Relaxed structures: I4/mmm In(101) on P63mc GaN(0001)A

4 cells of In(101) on 4 of GaN(0001)A, with [1-1-1] along [11-20]; the film is strained by −3.8% and −4.4% in the plane and +6.3% along its normal. The learned potential PET-MAD placed the film on the substrate, for up to three pairs of terminations. DFT then relaxed up to 6 Å on each side of the interface, with the rest of the substrate held and the rest of the film rigid, and the same atoms of each slab alone.

The interface (Ga36In20N36), relaxed in r2SCAN+rVV10:
92
Lattice="6.3647 0 0 -3.1824 5.512 0 0 0 50.4" pbc="T T F"
N 1.593 0.886 7.481
N -0.026 3.689 7.482
N 3.21 3.69 7.481
Ga -1.589 4.594 8.025
Ga 0.217 1.96 8.088
Ga 2.969 1.961 8.086
Ga 1.592 4.343 8.087
N -0.011 1.831 10.021
N 3.195 1.831 10.02
N -1.59 4.594 10.044
N 1.592 4.606 10.02
Ga 1.593 0.893 10.655
Ga 4.774 0.918 10.653
Ga -0.022 3.688 10.655
Ga 3.207 3.688 10.655
N 1.591 0.919 12.604
N 4.774 0.919 12.604
N 0 3.675 12.604
N 3.182 3.675 12.604
Ga 0 1.837 13.243
Ga 3.182 1.837 13.243
Ga -1.591 4.593 13.243
Ga 1.591 4.593 13.243
N 0 1.837 15.195
N 3.182 1.837 15.195
N -1.591 4.593 15.195
N 1.591 4.593 15.195
Ga 1.591 0.919 15.834
Ga 4.774 0.919 15.834
Ga 0 3.675 15.834
Ga 3.182 3.675 15.834
N 1.591 0.919 17.786
N 4.774 0.919 17.786
N 0 3.675 17.786
N 3.182 3.675 17.786
Ga 0 1.837 18.425
Ga 3.182 1.837 18.425
Ga -1.591 4.593 18.425
Ga 1.591 4.593 18.425
N 0 1.837 20.378
N 3.182 1.837 20.378
N -1.591 4.593 20.378
N 1.591 4.593 20.378
Ga 1.591 0.919 21.017
Ga 4.774 0.919 21.017
Ga 0 3.675 21.017
Ga 3.182 3.675 21.017
N 1.591 0.919 22.969
N 4.774 0.919 22.969
N 0 3.675 22.969
N 3.182 3.675 22.969
Ga 0 1.837 23.608
Ga 3.182 1.837 23.608
Ga -1.591 4.593 23.608
Ga 1.591 4.593 23.608
N 0 1.836 25.557
N 3.184 1.84 25.566
N -1.596 4.59 25.565
N 1.595 4.588 25.564
Ga 1.592 0.918 26.183
Ga 4.775 0.914 26.184
Ga -0.001 3.674 26.183
Ga 3.182 3.673 26.209
N 1.592 0.919 28.132
N 4.782 0.909 28.131
N -0.003 3.669 28.129
N 3.182 3.67 28.197
Ga 0.002 1.835 28.776
Ga 3.191 1.806 28.812
Ga -1.57 4.604 28.813
Ga 1.567 4.597 28.826
N -0.007 1.858 30.682
In 3.16 0.037 31.19
In 4.573 2.725 31.58
In 1.577 3.005 31.632
In -3.05 5.454 31.686
In 3.183 0.005 34.221
In -1.607 2.783 34.542
In 6.341 0.032 34.615
In 1.582 2.758 34.567
In -0.128 2.01 37.335
In 3.054 2.01 37.335
In -1.72 4.766 37.335
In 1.463 4.766 37.335
In 1.486 1.098 40.158
In 4.669 1.098 40.158
In -0.105 3.854 40.158
In 3.077 3.854 40.158
In -0.084 0.195 42.98
In 3.099 0.195 42.98
In -1.675 2.95 42.98
In 1.507 2.95 42.98

The strained slab of I4/mmm In(101) alone (In20), relaxed in r2SCAN+rVV10:
20
Lattice="6.3647 0 0 -3.1824 5.512 0 0 0 25.6" pbc="T T F"
In 1.455 1.134 7.215
In 4.637 1.134 7.215
In -0.136 3.89 7.215
In 3.046 3.89 7.215
In -0.107 0.209 10.005
In 3.075 0.209 10.005
In -1.698 2.965 10.005
In 1.484 2.965 10.005
In -0.112 2.067 12.799
In 3.07 2.067 12.799
In -1.704 4.823 12.799
In 1.479 4.823 12.799
In 1.502 1.156 15.621
In 4.685 1.156 15.621
In -0.089 3.912 15.621
In 3.094 3.912 15.621
In -0.068 0.252 18.444
In 3.115 0.252 18.444
In -1.659 3.008 18.444
In 1.523 3.008 18.444

The interface (Ga36In20N36), relaxed in r2SCAN+rVV10:
92
Lattice="6.3647 0 0 -3.1824 5.512 0 0 0 50.4" pbc="T T F"
Ga 3.207 3.675 6.726
N 3.183 3.672 8.659
N 1.587 0.918 8.806
N 4.774 0.918 8.805
N -0.002 3.671 8.806
Ga -0.001 1.836 9.199
Ga 1.565 4.607 9.249
Ga 3.182 1.805 9.25
Ga -1.565 4.608 9.252
N 0.001 1.837 11.263
N 3.183 1.847 11.259
N -1.599 4.588 11.26
N 1.6 4.588 11.258
Ga 1.589 0.92 11.831
Ga 4.778 0.92 11.831
Ga 0.001 3.671 11.831
Ga 3.183 3.675 11.856
N 1.591 0.919 13.815
N 4.774 0.919 13.815
N 0 3.675 13.815
N 3.182 3.675 13.815
Ga 0 1.837 14.454
Ga 3.182 1.837 14.454
Ga -1.591 4.593 14.454
Ga 1.591 4.593 14.454
N 0 1.837 16.406
N 3.182 1.837 16.406
N -1.591 4.593 16.406
N 1.591 4.593 16.406
Ga 1.591 0.919 17.045
Ga 4.774 0.919 17.045
Ga 0 3.675 17.045
Ga 3.182 3.675 17.045
N 1.591 0.919 18.998
N 4.774 0.919 18.998
N 0 3.675 18.998
N 3.182 3.675 18.998
Ga 0 1.837 19.637
Ga 3.182 1.837 19.637
Ga -1.591 4.593 19.637
Ga 1.591 4.593 19.637
N 0 1.837 21.589
N 3.182 1.837 21.589
N -1.591 4.593 21.589
N 1.591 4.593 21.589
Ga 1.591 0.919 22.228
Ga 4.774 0.919 22.228
Ga 0 3.675 22.228
Ga 3.182 3.675 22.228
N 1.591 0.919 24.18
N 4.774 0.919 24.18
N 0 3.675 24.18
N 3.182 3.675 24.18
Ga 0 1.837 24.82
Ga 3.182 1.837 24.82
Ga -1.591 4.593 24.82
Ga 1.591 4.593 24.82
N 0.006 1.835 26.773
N 3.178 1.836 26.774
N -1.589 4.577 26.788
N 1.593 4.593 26.773
Ga 1.592 0.907 27.382
Ga 4.774 0.914 27.397
Ga 0.019 3.67 27.414
Ga 3.168 3.671 27.418
N 4.774 0.97 29.323
N 1.593 0.887 29.356
N -0.003 3.634 29.374
N 3.2 3.638 29.377
Ga -1.584 4.548 29.948
Ga -0.005 1.815 29.966
Ga 3.192 1.82 29.97
In 1.596 4.624 30.451
In -1.452 3.462 32.544
In 0.014 0.669 32.574
In 3.135 0.802 32.572
In 0.069 4.289 35.106
In 3.176 4.274 35.085
In 1.589 1.545 35.178
In 4.777 1.559 35.19
In -0.152 2.661 37.965
In 3.03 2.661 37.965
In -1.743 5.417 37.965
In 1.439 5.417 37.965
In -0.146 0.848 40.787
In 3.036 0.848 40.787
In -1.738 3.604 40.787
In 1.445 3.604 40.787
In 1.442 1.792 43.61
In 4.625 1.792 43.61
In -0.149 4.548 43.61
In 3.033 4.548 43.61
